Relaxed structures: R-3m RbErS2(10-14) on P4mm BaTiO3(210)

1 cell of RbErS2(10-14) on 1 of BaTiO3(210), with [1-210] along [001]; the film is strained by +1.0% and −0.1% in the plane and +0.1% along its normal. The learned potential PET-MAD placed the film on the substrate, for up to three pairs of terminations. DFT then relaxed up to 6 Å on each side of the interface, with the rest of the substrate held and the rest of the film rigid, and the same atoms of each slab alone.

The interface (11 Ba, 7 Er, 33 O, 7 Rb, 14 S and 11 Ti atoms), relaxed in r2SCAN+rVV10:
83
Lattice="4.0379 0 0 0 8.891 0 0 0 53.76" pbc="T T F"
O 1.963 1.147 7.334
Ba 4.011 5.435 7.467
O 3.969 2.899 8.123
O 1.975 7.042 8.188
Ti 2.055 2.573 8.311
Ba 0.012 0.02 8.766
O 1.955 4.552 8.922
Ti 2.047 6.312 9.898
O 3.962 6.265 9.93
O 1.974 1.81 9.973
O 1.954 8.04 10.816
Ba 0.009 3.605 10.869
Ti 2.115 0.859 11.734
O 3.939 0.886 11.696
O 1.971 5.321 11.735
O 1.974 2.667 12.605
Ba 0.013 7.113 12.605
O 1.974 0 13.494
Ti 2.087 4.446 13.494
O 3.953 4.446 13.494
Ba 0.013 1.778 14.383
O 1.974 6.224 14.383
O 1.974 3.556 15.273
Ti 2.087 8.002 15.273
O 3.953 8.002 15.273
O 1.974 0.889 16.162
Ba 0.013 5.335 16.162
Ti 2.087 2.667 17.051
O 3.953 2.667 17.051
O 1.974 7.113 17.051
Ba 0.013 0 17.94
O 1.974 4.446 17.94
O 1.974 1.778 18.829
Ti 2.087 6.224 18.829
O 3.953 6.224 18.829
Ba 0.013 3.556 19.718
O 1.974 8.002 19.718
Ti 2.087 0.889 20.607
O 3.953 0.889 20.607
O 1.974 5.335 20.607
O 1.964 2.712 21.536
Ba 0.01 7.168 21.527
O 1.964 0.064 22.305
Ti 2.093 4.502 22.323
O 3.939 4.426 22.455
Ba 4.033 1.712 23.246
O 1.957 6.169 23.252
O 3.954 7.981 24.104
Ti 2.077 7.922 24.286
O 1.983 3.539 24.419
O 1.979 0.911 25.047
Ba 4.033 5.356 25.138
O 1.979 7.082 25.8
Ti 2.004 2.457 25.872
O 3.997 2.64 26.214
Rb 4.005 7.783 27.656
S 1.987 4.695 27.798
Er 4.007 3.054 28.408
S 1.986 1.252 28.453
Rb 1.986 5.749 31.046
S 4.004 3.09 31.068
Er 1.986 1.227 31.214
S 4.005 8.298 31.382
S 1.986 1.321 33.894
Rb 4.004 3.868 34.143
Er 4.004 8.315 34.139
S 1.984 6.417 34.39
S 4.005 8.417 36.859
Rb 1.986 2.073 37.108
Er 1.985 6.52 37.105
S 4.003 4.621 37.355
S 1.986 6.622 39.825
Rb 4.004 0.277 40.073
Er 4.004 4.725 40.07
S 1.984 2.826 40.321
S 4.005 4.764 42.864
Er 1.984 2.925 43.087
Rb 1.987 7.3 43.095
S 4.002 1.019 43.201
Er 4.003 0.924 45.838
S 1.986 2.834 45.85
Rb 4.008 5.435 46.324
S 1.985 8.091 46.277

The strained slab of R-3m RbErS2(10-14) alone (7 Er, 7 Rb and 14 S atoms), relaxed in r2SCAN+rVV10:
28
Lattice="4.0379 0 0 0 8.891 0 0 0 32" pbc="T T F"
Rb 4.006 7.515 6.824
S 1.986 4.817 6.899
S 1.986 1.241 7.327
Er 4.005 3.119 7.344
S 4.004 3.031 9.935
Er 1.985 1.153 10.058
Rb 1.984 5.669 10.057
S 4.004 8.231 10.28
S 1.984 1.275 12.786
Rb 4.003 3.821 13.035
Er 4.002 8.269 13.031
S 1.982 6.37 13.282
S 4.003 8.371 15.751
Rb 1.984 2.026 16
Er 1.983 6.473 15.997
S 4.001 4.575 16.247
S 1.984 6.575 18.717
Rb 4.003 0.231 18.965
Er 4.002 4.678 18.962
S 1.982 2.779 19.213
S 4.003 4.718 21.756
Er 1.983 2.878 21.979
Rb 1.985 7.253 21.987
S 4.001 0.973 22.093
Er 4.001 0.877 24.73
S 1.984 2.788 24.742
Rb 4.007 5.388 25.216
S 1.983 8.045 25.169

The interface (11 Ba, 7 Er, 33 O, 7 Rb, 14 S and 11 Ti atoms), relaxed in r2SCAN+rVV10:
83
Lattice="4.0379 0 0 0 8.891 0 0 0 53.76" pbc="T T F"
O 3.878 2.6 7.071
Ti 2.057 2.871 7.503
O 1.995 7.292 7.515
Ba 4.03 8.812 8.152
O 1.975 4.438 8.25
O 1.952 1.781 8.905
Ti 2.083 6.333 8.96
O 3.945 6.262 9.185
Ba 0.004 3.646 10.092
O 1.95 8.058 10.062
O 3.93 0.906 10.856
Ti 2.094 0.82 10.993
O 1.968 5.273 11.006
O 1.96 2.625 11.779
Ba 0.011 7.054 11.774
O 1.974 0 12.706
Ti 2.087 4.446 12.706
O 3.953 4.446 12.706
Ba 0.013 1.778 13.595
O 1.974 6.224 13.595
O 1.974 3.556 14.485
Ti 2.087 8.002 14.485
O 3.953 8.002 14.485
O 1.974 0.889 15.374
Ba 0.013 5.335 15.374
Ti 2.087 2.667 16.263
O 3.953 2.667 16.263
O 1.974 7.113 16.263
Ba 0.013 0 17.152
O 1.974 4.446 17.152
O 1.974 1.778 18.041
Ti 2.087 6.224 18.041
O 3.953 6.224 18.041
Ba 0.013 3.556 18.93
O 1.974 8.002 18.93
Ti 2.087 0.889 19.819
O 3.953 0.889 19.819
O 1.974 5.335 19.819
O 1.972 2.689 20.719
Ba 0.012 7.128 20.729
O 1.972 0.042 21.577
Ti 2.122 4.477 21.571
O 3.933 4.452 21.609
Ba 0.014 1.73 22.422
O 1.956 6.211 22.491
O 1.96 3.592 23.39
Ti 2.055 7.861 23.413
O 3.955 7.985 23.384
O 1.939 0.821 24.435
Ba 0.01 5.314 24.797
Ti 2.091 2.664 24.934
O 3.943 2.502 25.041
O 1.975 7.178 25.111
Ba 4.004 8.82 25.91
O 1.929 3.952 26.226
S 3.973 5.986 28.154
Er 1.949 4.127 28.335
S 3.969 2.152 28.64
Rb 1.959 8.442 28.843
S 1.951 4.109 31.175
Er 3.97 2.315 31.427
Rb 3.971 6.661 31.489
S 1.951 0.446 31.741
S 3.971 2.398 34.177
Er 1.951 0.501 34.423
Rb 1.952 4.944 34.426
S 3.969 7.493 34.673
S 1.952 0.603 37.143
Rb 3.971 3.149 37.391
Er 3.97 7.597 37.388
S 1.95 5.698 37.639
S 3.971 7.698 40.108
Rb 1.952 1.354 40.356
Er 1.951 5.801 40.353
S 3.969 3.902 40.604
S 1.952 5.841 43.147
Er 3.97 4.001 43.37
Rb 3.972 8.376 43.378
S 1.95 2.096 43.484
Er 1.95 2 46.121
S 3.971 3.91 46.133
S 3.97 0.277 46.56
Rb 1.956 6.511 46.608
